Relaxed structures from a DFT study of a Si vacancy near the interface of pseudomorphic Si0.5Ge0.5 on Si(001)

They can include metastable forms and reference structures, such as a clean host or a free molecule. Learned potentials proposed many of the starting structures, and made any amorphous part.

A periodic cell (Ge60Si179, charge -3, net moment 1 μB), relaxed in r2SCAN:
239
Lattice="12.174 0 0 0 12.174 0 0 0 33.1968" pbc="T T T"
Ge 7.911 0.587 0.707
Si 11.589 1.813 0.686
Si 3.045 3.011 0.736
Si 6.677 4.257 0.683
Ge 10.349 5.461 0.682
Ge 1.838 6.663 0.727
Si 5.473 7.953 0.699
Ge 9.122 9.152 0.72
Ge 0.629 10.303 0.717
Si 4.271 11.564 0.738
Ge 0.022 0.016 2.122
Si 3.655 1.2 2.121
Ge 7.251 2.445 2.123
Ge 11 3.619 2.118
Si 2.416 4.804 2.115
Ge 6.079 6.096 2.068
Ge 9.789 7.303 2.148
Si 1.23 8.485 2.139
Si 4.901 9.75 2.102
Si 8.484 10.952 2.143
Si 1.862 0.612 3.519
Si 5.445 1.781 3.53
Ge 9.128 3.033 3.537
Si 0.637 4.252 3.533
Ge 4.23 5.449 3.505
Ge 7.903 6.711 3.545
Si 11.642 7.858 3.538
Ge 3.069 9.132 3.51
Si 6.685 10.348 3.523
Ge 10.322 11.545 3.524
Si 0.027 6.043 4.917
Si 3.64 7.275 4.896
Si 7.284 8.544 4.908
Ge 10.994 9.681 4.915
Si 2.477 10.995 4.886
Si 6.086 12.162 4.908
Ge 9.732 1.203 5.003
Ge 1.243 2.429 4.958
Ge 4.867 3.603 4.963
Ge 8.499 4.856 4.989
Si 7.856 0.605 6.336
Ge 1.856 6.635 6.335
Ge 5.463 7.858 6.279
Ge 9.122 9.063 6.332
Ge 0.673 10.389 6.312
Si 4.259 11.598 6.271
Si 11.589 1.824 6.373
Si 3.053 3.042 6.403
Si 6.688 4.199 6.379
Ge 10.396 5.447 6.38
Ge 4.797 9.738 7.641
Si 0.068 0.033 7.723
Si 7.279 2.395 7.743
Ge 1.198 8.505 7.745
Ge 8.551 10.968 7.719
Ge 3.704 1.203 7.786
Si 10.984 3.594 7.775
Si 2.485 4.837 7.793
Ge 6.075 6.031 7.773
Si 9.708 7.25 7.779
Si 10.456 11.546 9.046
Ge 9.115 2.994 9.148
Si 7.922 6.628 9.147
Ge 6.637 10.307 9.058
Si 1.835 0.618 9.162
Si 5.535 1.848 9.209
Ge 0.63 4.237 9.185
Si 4.278 5.395 9.213
Ge 11.519 7.888 9.189
Ge 3.022 9.138 9.191
Ge 9.761 1.08 10.531
Ge 7.294 8.484 10.503
Si 10.915 9.782 10.501
Si 2.396 10.998 10.548
Si 1.283 2.411 10.584
Si 4.954 3.63 10.642
Ge 8.412 4.817 10.615
Si 0.016 6.078 10.591
Ge 3.676 7.257 10.599
Ge 6.153 12.134 10.56
Si 8.982 9.554 11.81
Si 8.197 11.963 11.818
Ge 10.29 5.609 11.949
Ge 0.545 10.414 11.944
Ge 4.228 11.588 11.946
Ge 11.586 1.848 11.954
Si 3.09 3.032 11.963
Si 1.818 6.65 11.978
Si 5.522 7.869 11.98
Ge 6.799 3.851 12.232
Ge 6.096 5.981 13.329
Ge 9.592 7.6 13.3
Ge 1.216 8.526 13.335
Si 12.083 0.033 13.42
Si 3.699 1.247 13.371
Ge 10.882 3.698 13.403
Si 2.441 4.84 13.359
Ge 4.97 9.755 13.355
Si 8.071 0.519 14.003
Ge 1.825 0.624 14.719
Ge 5.67 1.716 14.684
Si 9.037 2.834 14.677
Si 0.606 4.289 14.729
Si 7.881 6.708 14.739
Si 4.255 5.434 14.763
Ge 11.488 8.045 14.767
Ge 3.099 9.097 14.773
Ge 6.792 10.596 14.786
Si 10.219 11.764 14.802
Si 8.496 4.787 16.013
Si 4.943 3.599 16.077
Ge 12.147 6.115 16.133
Ge 7.316 8.578 16.129
Si 10.859 9.896 16.14
Ge 1.236 2.489 16.177
Si 3.663 7.242 16.16
Ge 2.431 10.962 16.195
Si 5.962 0.013 16.333
Ge 9.856 1.346 16.36
Si 3.131 3.067 17.507
Si 6.708 4.278 17.475
Si 10.286 5.43 17.469
Si 1.83 6.716 17.534
Si 5.457 7.932 17.521
Si 0.538 10.385 17.529
Si 7.884 0.627 17.579
Si 9.136 9.163 17.554
Si 11.674 1.896 17.711
Si 4.206 11.566 17.676
Si 7.302 2.474 18.901
Si 2.455 4.88 18.882
Si 6.097 6.099 18.864
Si 9.734 7.287 18.855
Si 1.192 8.545 18.882
Si 4.841 9.713 18.945
Si 8.508 10.975 18.926
Si 0.03 0.007 18.971
Si 3.63 1.261 18.952
Si 10.966 3.723 18.958
Si 4.274 5.496 20.249
Si 7.914 6.707 20.242
Si 11.554 7.902 20.244
Si 1.835 0.629 20.328
Si 5.482 1.858 20.277
Si 9.126 3.068 20.278
Si 0.634 4.308 20.286
Si 3.011 9.125 20.285
Si 6.685 10.346 20.28
Si 10.341 11.579 20.286
Si 6.084 0.014 21.628
Si 9.733 1.236 21.639
Si 4.867 3.678 21.635
Si 8.519 4.893 21.63
Si 0.015 6.116 21.648
Si 3.643 7.302 21.634
Si 7.306 8.521 21.629
Si 10.952 9.734 21.619
Si 1.202 2.464 21.651
Si 2.446 10.961 21.656
Si 7.909 0.616 22.994
Si 11.554 1.844 23.006
Si 3.041 3.062 22.998
Si 6.695 4.279 22.996
Si 10.351 5.492 22.992
Si 1.833 6.708 23.015
Si 5.477 7.916 22.989
Si 9.132 9.131 22.992
Si 0.603 10.349 22.992
Si 4.272 11.572 23.005
Si 12.169 0.006 24.353
Si 3.651 1.228 24.354
Si 7.301 2.444 24.353
Si 10.949 3.668 24.365
Si 2.431 4.876 24.369
Si 6.084 6.097 24.361
Si 9.742 7.311 24.36
Si 1.222 8.535 24.366
Si 4.879 9.741 24.357
Si 8.523 10.96 24.352
Si 1.825 0.615 25.713
Si 5.478 1.832 25.716
Si 9.126 3.048 25.722
Si 0.604 4.268 25.726
Si 4.261 5.482 25.724
Si 7.915 6.699 25.722
Si 11.568 7.919 25.723
Si 3.05 9.14 25.72
Si 6.702 10.347 25.719
Si 10.346 11.569 25.718
Si 6.088 0.002 27.075
Si 9.738 1.22 27.081
Si 1.216 2.438 27.08
Si 4.871 3.653 27.083
Si 8.519 4.87 27.085
Si 0 6.093 27.088
Si 3.651 7.309 27.08
Si 7.308 8.523 27.084
Si 10.956 9.744 27.083
Si 2.439 10.966 27.077
Si 7.911 0.607 28.44
Si 11.568 1.825 28.442
Si 3.045 3.044 28.441
Si 6.696 4.256 28.447
Si 10.348 5.476 28.445
Si 1.829 6.701 28.446
Si 5.479 7.908 28.439
Si 9.131 9.132 28.447
Si 0.615 10.354 28.437
Si 4.264 11.568 28.439
Si 0.011 0.001 29.804
Si 3.652 1.216 29.803
Si 7.3 2.425 29.809
Si 10.96 3.648 29.806
Si 2.441 4.872 29.803
Si 6.083 6.081 29.804
Si 9.734 7.3 29.805
Si 1.221 8.532 29.803
Si 4.871 9.735 29.793
Si 8.521 10.959 29.807
Si 1.838 0.599 31.176
Si 5.47 1.822 31.174
Si 9.133 3.031 31.164
Si 0.622 4.249 31.162
Si 4.263 5.474 31.177
Si 7.904 6.69 31.167
Si 11.565 7.914 31.154
Si 3.054 9.131 31.165
Si 6.689 10.344 31.16
Si 10.358 11.568 31.158
Si 9.767 1.215 32.527
Si 1.236 2.427 32.537
Si 4.85 3.641 32.545
Si 8.49 4.847 32.513
Si 0.01 6.085 32.495
Si 3.673 7.313 32.529
Si 7.285 8.516 32.522
Si 10.958 9.74 32.508
Si 2.474 10.952 32.539
Si 6.059 12.158 32.523

A periodic cell (Ge60Si179, charge -3, net moment 1 μB), relaxed in r2SCAN:
239
Lattice="12.174 0 0 0 12.174 0 0 0 33.1968" pbc="T T T"
Ge 7.912 0.597 0.709
Si 11.59 1.821 0.69
Si 3.045 3.023 0.746
Si 6.674 4.267 0.689
Ge 10.345 5.473 0.684
Ge 1.833 6.671 0.73
Si 5.467 7.965 0.704
Ge 9.117 9.164 0.717
Ge 0.629 10.313 0.714
Si 4.27 11.573 0.74
Ge 0.025 0.024 2.127
Si 3.655 1.208 2.127
Ge 7.251 2.455 2.128
Ge 10.995 3.63 2.117
Si 2.414 4.818 2.127
Ge 6.074 6.11 2.073
Ge 9.785 7.319 2.147
Si 1.228 8.499 2.138
Si 4.894 9.763 2.111
Si 8.484 10.962 2.145
Si 1.866 0.614 3.528
Si 5.444 1.794 3.535
Ge 9.127 3.046 3.542
Si 0.626 4.264 3.535
Ge 4.227 5.479 3.52
Ge 7.9 6.732 3.547
Si 11.637 7.886 3.533
Ge 3.057 9.149 3.523
Si 6.683 10.365 3.526
Ge 10.322 11.559 3.527
Si 6.079 -0.001 4.917
Si 0.028 6.074 4.903
Si 3.646 7.311 4.922
Si 7.286 8.567 4.914
Ge 10.995 9.703 4.928
Si 2.464 11.001 4.918
Ge 9.724 1.212 5.01
Ge 1.225 2.43 4.95
Ge 4.863 3.623 4.962
Ge 8.5 4.877 4.986
Si 7.847 0.62 6.346
Ge 1.844 6.668 6.337
Ge 5.473 7.91 6.308
Ge 9.121 9.093 6.342
Si 4.26 11.597 6.29
Si 11.582 1.82 6.385
Si 3.032 3.06 6.377
Si 6.687 4.224 6.373
Ge 10.403 5.487 6.364
Ge 0.648 10.419 6.358
Ge 3.65 1.216 7.749
Si 7.267 2.419 7.736
Si 11.005 3.631 7.732
Ge 4.855 9.787 7.722
Ge 8.544 10.989 7.743
Si 0.004 0.044 7.803
Si 2.473 4.854 7.769
Ge 6.084 6.062 7.77
Si 9.716 7.282 7.78
Ge 1.203 8.528 7.774
Si 5.468 1.869 9.147
Ge 9.147 3.037 9.079
Si 7.925 6.686 9.146
Si 1.817 0.63 9.18
Ge 0.638 4.242 9.177
Si 4.262 5.427 9.173
Ge 11.516 7.909 9.213
Ge 3.045 9.158 9.211
Ge 6.696 10.384 9.182
Si 10.371 11.569 9.155
Ge 8.441 4.841 10.543
Ge 6.15 0.104 10.599
Ge 9.692 1.194 10.568
Si 1.274 2.423 10.605
Si 4.904 3.648 10.566
Si 0.015 6.07 10.589
Ge 3.673 7.25 10.596
Ge 7.314 8.499 10.58
Si 10.903 9.778 10.572
Si 2.422 11.018 10.563
Ge 10.322 5.485 11.942
Ge 0.588 10.388 11.945
Ge 11.572 1.839 11.971
Si 3.1 3.035 11.962
Si 1.82 6.626 11.974
Si 5.524 7.795 11.993
Si 9.091 9.274 11.982
Ge 4.254 11.622 11.968
Si 7.847 0.952 12.075
Ge 6.816 3.787 12.074
Ge 9.655 7.371 13.347
Ge 1.217 8.489 13.334
Ge 4.924 9.697 13.324
Si 8.516 11.161 13.313
Si 0.006 0.021 13.388
Si 3.819 1.309 13.402
Ge 10.785 3.622 13.446
Si 2.413 4.819 13.365
Ge 6.102 5.886 13.354
Ge 1.906 0.65 14.707
Ge 5.841 1.955 14.689
Si 8.774 2.96 14.691
Si 0.561 4.249 14.724
Si 10.345 11.604 14.741
Si 4.225 5.41 14.78
Si 7.881 6.632 14.77
Ge 11.523 7.952 14.783
Ge 3.08 9.077 14.775
Ge 6.748 10.427 14.759
Ge 9.685 1.267 16.133
Si 8.5 4.816 16.131
Ge 7.312 8.499 16.145
Si 6.073 0.063 16.171
Ge 1.213 2.468 16.168
Si 4.881 3.619 16.154
Ge 12.167 6.06 16.165
Si 3.663 7.232 16.163
Si 10.929 9.806 16.154
Ge 2.453 10.964 16.173
Si 11.54 1.832 17.545
Si 3.077 3.06 17.546
Si 6.676 4.282 17.527
Si 10.3 5.444 17.527
Si 1.843 6.69 17.548
Si 5.457 7.898 17.538
Si 9.148 9.138 17.542
Si 0.579 10.362 17.535
Si 7.887 0.585 17.559
Si 4.298 11.578 17.552
Si 12.162 0.009 18.904
Si 3.653 1.223 18.906
Si 7.294 2.442 18.887
Si 10.943 3.65 18.91
Si 2.441 4.868 18.915
Si 6.086 6.089 18.911
Si 9.745 7.295 18.887
Si 1.209 8.526 18.888
Si 4.864 9.733 18.899
Si 8.515 10.947 18.915
Si 1.823 0.61 20.262
Si 5.479 1.834 20.267
Si 9.116 3.039 20.266
Si 0.603 4.263 20.264
Si 4.263 5.482 20.277
Si 7.917 6.703 20.262
Si 11.566 7.904 20.259
Si 3.034 9.134 20.26
Si 6.69 10.333 20.27
Si 10.342 11.563 20.27
Si 9.732 1.216 21.63
Si 1.212 2.434 21.625
Si 4.869 3.654 21.635
Si 8.52 4.872 21.625
Si 0 6.086 21.631
Si 3.645 7.309 21.629
Si 7.305 8.517 21.636
Si 10.958 9.733 21.624
Si 2.431 10.958 21.627
Si 6.084 12.172 21.622
Si 7.908 0.603 22.991
Si 11.561 1.825 22.989
Si 3.039 3.043 22.989
Si 6.697 4.263 22.992
Si 10.346 5.478 22.99
Si 1.825 6.695 22.993
Si 5.475 7.911 22.992
Si 9.133 9.128 22.993
Si 0.606 10.346 22.989
Si 4.26 11.565 22.986
Si 3.65 1.217 24.349
Si 12.171 -0.001 24.352
Si 7.305 2.433 24.351
Si 10.956 3.652 24.353
Si 2.433 4.868 24.354
Si 6.084 6.086 24.356
Si 9.739 7.302 24.356
Si 1.215 8.521 24.354
Si 4.87 9.739 24.351
Si 8.522 10.954 24.354
Si 1.825 0.61 25.712
Si 5.478 1.824 25.712
Si 9.131 3.04 25.716
Si 0.607 4.263 25.717
Si 4.26 5.474 25.716
Si 7.913 6.693 25.718
Si 11.565 7.913 25.719
Si 3.044 9.13 25.713
Si 6.696 10.344 25.715
Si 10.347 11.565 25.718
Si 9.74 1.216 27.081
Si 1.219 2.437 27.076
Si 4.871 3.647 27.078
Si 8.522 4.864 27.08
Si 0 6.088 27.082
Si 3.65 7.302 27.074
Si 7.304 8.518 27.079
Si 10.955 9.739 27.081
Si 2.436 10.958 27.072
Si 6.087 12.171 27.074
Si 7.91 0.607 28.439
Si 11.57 1.826 28.44
Si 3.046 3.044 28.44
Si 6.697 4.253 28.443
Si 10.348 5.475 28.442
Si 1.827 6.699 28.443
Si 5.476 7.905 28.436
Si 9.127 9.13 28.444
Si 0.613 10.352 28.436
Si 4.26 11.565 28.436
Si 0.013 0.003 29.804
Si 3.652 1.216 29.802
Si 7.3 2.426 29.81
Si 10.961 3.649 29.807
Si 2.441 4.872 29.804
Si 6.081 6.08 29.802
Si 9.732 7.3 29.803
Si 1.22 8.531 29.802
Si 4.869 9.733 29.791
Si 8.52 10.959 29.806
Si 1.839 0.606 31.177
Si 5.468 1.826 31.174
Si 9.132 3.036 31.165
Si 0.621 4.253 31.165
Si 4.262 5.478 31.179
Si 7.901 6.694 31.166
Si 11.563 7.918 31.153
Si 3.051 9.133 31.165
Si 6.686 10.348 31.159
Si 10.357 11.573 31.157
Si 9.768 1.22 32.529
Si 1.238 2.435 32.542
Si 4.848 3.645 32.548
Si 8.487 4.854 32.516
Si 0.007 6.09 32.496
Si 3.671 7.317 32.532
Si 7.28 8.522 32.522
Si 10.957 9.746 32.506
Si 2.475 10.958 32.537
Si 6.06 12.163 32.525

A periodic cell (Ge60Si179, charge -2), relaxed in r2SCAN:
239
Lattice="12.174 0 0 0 12.174 0 0 0 33.1968" pbc="T T T"
Ge 7.91 0.587 0.708
Si 11.589 1.812 0.687
Si 3.045 3.012 0.736
Si 6.678 4.257 0.684
Ge 10.35 5.461 0.683
Ge 1.838 6.664 0.726
Si 5.473 7.951 0.698
Ge 9.122 9.151 0.721
Ge 0.629 10.302 0.717
Si 4.27 11.563 0.738
Ge 0.022 0.016 2.122
Si 3.655 1.2 2.121
Ge 7.252 2.446 2.123
Ge 11.001 3.619 2.119
Si 2.417 4.805 2.115
Ge 6.079 6.096 2.067
Ge 9.79 7.302 2.148
Si 1.23 8.484 2.138
Si 4.902 9.749 2.101
Si 8.484 10.952 2.142
Si 1.861 0.612 3.519
Si 5.446 1.781 3.53
Ge 9.129 3.032 3.537
Si 0.638 4.251 3.533
Ge 4.231 5.449 3.505
Ge 7.903 6.71 3.544
Si 11.642 7.858 3.537
Ge 3.07 9.13 3.509
Si 6.685 10.348 3.522
Ge 10.322 11.544 3.524
Si 0.028 6.043 4.917
Si 3.641 7.275 4.896
Si 7.283 8.544 4.907
Ge 10.995 9.68 4.916
Si 2.478 10.994 4.885
Si 6.086 12.161 4.908
Ge 9.732 1.203 5.002
Ge 1.244 2.429 4.958
Ge 4.868 3.603 4.963
Ge 8.5 4.856 4.989
Si 7.856 0.604 6.336
Ge 1.857 6.634 6.335
Ge 5.463 7.857 6.279
Ge 9.122 9.063 6.332
Ge 0.674 10.388 6.311
Si 4.258 11.598 6.271
Si 11.589 1.823 6.373
Si 3.055 3.041 6.403
Si 6.689 4.199 6.378
Ge 10.398 5.446 6.379
Ge 4.797 9.738 7.641
Si 0.07 0.032 7.721
Si 7.28 2.395 7.742
Ge 1.199 8.504 7.745
Ge 8.551 10.967 7.718
Ge 3.705 1.203 7.786
Si 10.984 3.594 7.775
Si 2.486 4.837 7.793
Ge 6.076 6.03 7.773
Si 9.709 7.248 7.778
Si 10.457 11.545 9.044
Ge 9.116 2.994 9.148
Si 7.923 6.626 9.146
Ge 6.637 10.307 9.057
Si 1.836 0.617 9.161
Si 5.536 1.848 9.209
Ge 0.631 4.236 9.185
Si 4.279 5.395 9.214
Ge 11.52 7.886 9.187
Ge 3.023 9.138 9.191
Ge 9.762 1.078 10.529
Ge 7.295 8.483 10.501
Si 10.916 9.781 10.499
Si 2.397 10.998 10.548
Si 1.284 2.41 10.584
Si 4.955 3.63 10.643
Ge 8.413 4.817 10.616
Si 0.017 6.078 10.591
Ge 3.677 7.258 10.599
Ge 6.154 12.133 10.56
Si 8.984 9.552 11.807
Si 8.198 11.961 11.817
Ge 10.29 5.609 11.949
Ge 0.545 10.414 11.943
Ge 4.228 11.589 11.945
Ge 11.586 1.847 11.952
Si 3.09 3.032 11.963
Si 1.818 6.65 11.978
Si 5.524 7.869 11.979
Ge 6.799 3.851 12.232
Ge 6.096 5.981 13.329
Ge 9.594 7.599 13.299
Ge 1.217 8.527 13.334
Si 12.083 0.033 13.419
Si 3.699 1.247 13.371
Ge 10.881 3.697 13.4
Si 2.441 4.84 13.359
Ge 4.971 9.756 13.354
Si 8.07 0.516 14.002
Ge 1.825 0.624 14.718
Ge 5.669 1.718 14.683
Si 9.039 2.832 14.679
Si 0.604 4.289 14.729
Si 7.881 6.709 14.738
Si 4.254 5.434 14.763
Ge 11.489 8.046 14.767
Ge 3.101 9.098 14.773
Ge 6.785 10.602 14.793
Si 10.218 11.764 14.802
Si 8.495 4.787 16.013
Si 4.943 3.6 16.078
Ge 12.147 6.115 16.133
Ge 7.318 8.579 16.128
Si 10.859 9.896 16.14
Ge 1.235 2.489 16.177
Si 3.662 7.242 16.16
Ge 2.432 10.963 16.194
Si 5.959 0.019 16.338
Ge 9.856 1.344 16.363
Si 3.129 3.067 17.507
Si 6.707 4.278 17.475
Si 10.285 5.43 17.468
Si 1.829 6.717 17.534
Si 5.458 7.933 17.519
Si 0.539 10.386 17.529
Si 7.883 0.628 17.582
Si 9.136 9.164 17.555
Si 11.674 1.895 17.712
Si 4.203 11.568 17.678
Si 7.301 2.475 18.902
Si 2.455 4.881 18.883
Si 6.097 6.1 18.864
Si 9.734 7.287 18.855
Si 1.191 8.545 18.882
Si 4.841 9.713 18.945
Si 8.508 10.975 18.926
Si 0.03 0.007 18.971
Si 3.627 1.262 18.954
Si 10.965 3.723 18.957
Si 4.273 5.497 20.249
Si 7.913 6.707 20.243
Si 11.554 7.902 20.245
Si 1.833 0.63 20.33
Si 5.481 1.859 20.278
Si 9.125 3.068 20.278
Si 0.633 4.308 20.285
Si 3.01 9.126 20.285
Si 6.685 10.346 20.28
Si 10.34 11.579 20.286
Si 6.083 0.014 21.628
Si 9.733 1.236 21.639
Si 4.866 3.678 21.636
Si 8.519 4.893 21.631
Si 0.016 6.116 21.648
Si 3.642 7.303 21.634
Si 7.306 8.521 21.63
Si 10.952 9.734 21.619
Si 1.2 2.465 21.652
Si 2.446 10.961 21.656
Si 7.908 0.616 22.994
Si 11.553 1.845 23.007
Si 3.04 3.062 22.998
Si 6.695 4.279 22.997
Si 10.351 5.492 22.992
Si 1.832 6.707 23.015
Si 5.476 7.916 22.989
Si 9.132 9.131 22.992
Si 0.602 10.349 22.992
Si 4.271 11.572 23.005
Si 12.167 0.006 24.353
Si 3.651 1.229 24.354
Si 7.301 2.444 24.354
Si 10.948 3.668 24.366
Si 2.431 4.876 24.37
Si 6.084 6.097 24.362
Si 9.742 7.311 24.36
Si 1.221 8.536 24.366
Si 4.879 9.742 24.358
Si 8.523 10.961 24.352
Si 1.824 0.615 25.712
Si 5.478 1.832 25.716
Si 9.125 3.048 25.722
Si 0.604 4.268 25.726
Si 4.261 5.482 25.724
Si 7.915 6.699 25.721
Si 11.567 7.919 25.724
Si 3.05 9.14 25.72
Si 6.702 10.347 25.719
Si 10.345 11.569 25.719
Si 6.088 0.002 27.075
Si 9.738 1.22 27.083
Si 1.216 2.438 27.08
Si 4.872 3.653 27.083
Si 8.519 4.87 27.086
Si -0.001 6.094 27.088
Si 3.651 7.309 27.08
Si 7.308 8.523 27.084
Si 10.956 9.744 27.084
Si 2.438 10.966 27.076
Si 7.91 0.607 28.441
Si 11.569 1.825 28.443
Si 3.045 3.044 28.441
Si 6.696 4.256 28.448
Si 10.347 5.476 28.446
Si 1.828 6.701 28.446
Si 5.479 7.908 28.438
Si 9.13 9.132 28.448
Si 0.615 10.353 28.437
Si 4.263 11.568 28.438
Si 0.012 0 29.805
Si 3.652 1.216 29.803
Si 7.3 2.426 29.81
Si 10.961 3.648 29.806
Si 2.441 4.872 29.803
Si 6.083 6.081 29.804
Si 9.734 7.301 29.806
Si 1.221 8.531 29.803
Si 4.871 9.735 29.792
Si 8.521 10.96 29.808
Si 1.838 0.599 31.176
Si 5.469 1.822 31.173
Si 9.133 3.031 31.163
Si 0.622 4.25 31.162
Si 4.263 5.475 31.176
Si 7.905 6.69 31.166
Si 11.565 7.914 31.154
Si 3.053 9.13 31.163
Si 6.688 10.343 31.16
Si 10.358 11.567 31.159
Si 9.766 1.215 32.528
Si 1.236 2.427 32.537
Si 4.85 3.642 32.544
Si 8.492 4.847 32.514
Si 0.01 6.085 32.495
Si 3.673 7.313 32.528
Si 7.286 8.516 32.522
Si 10.958 9.74 32.51
Si 2.474 10.95 32.538
Si 6.059 12.158 32.524
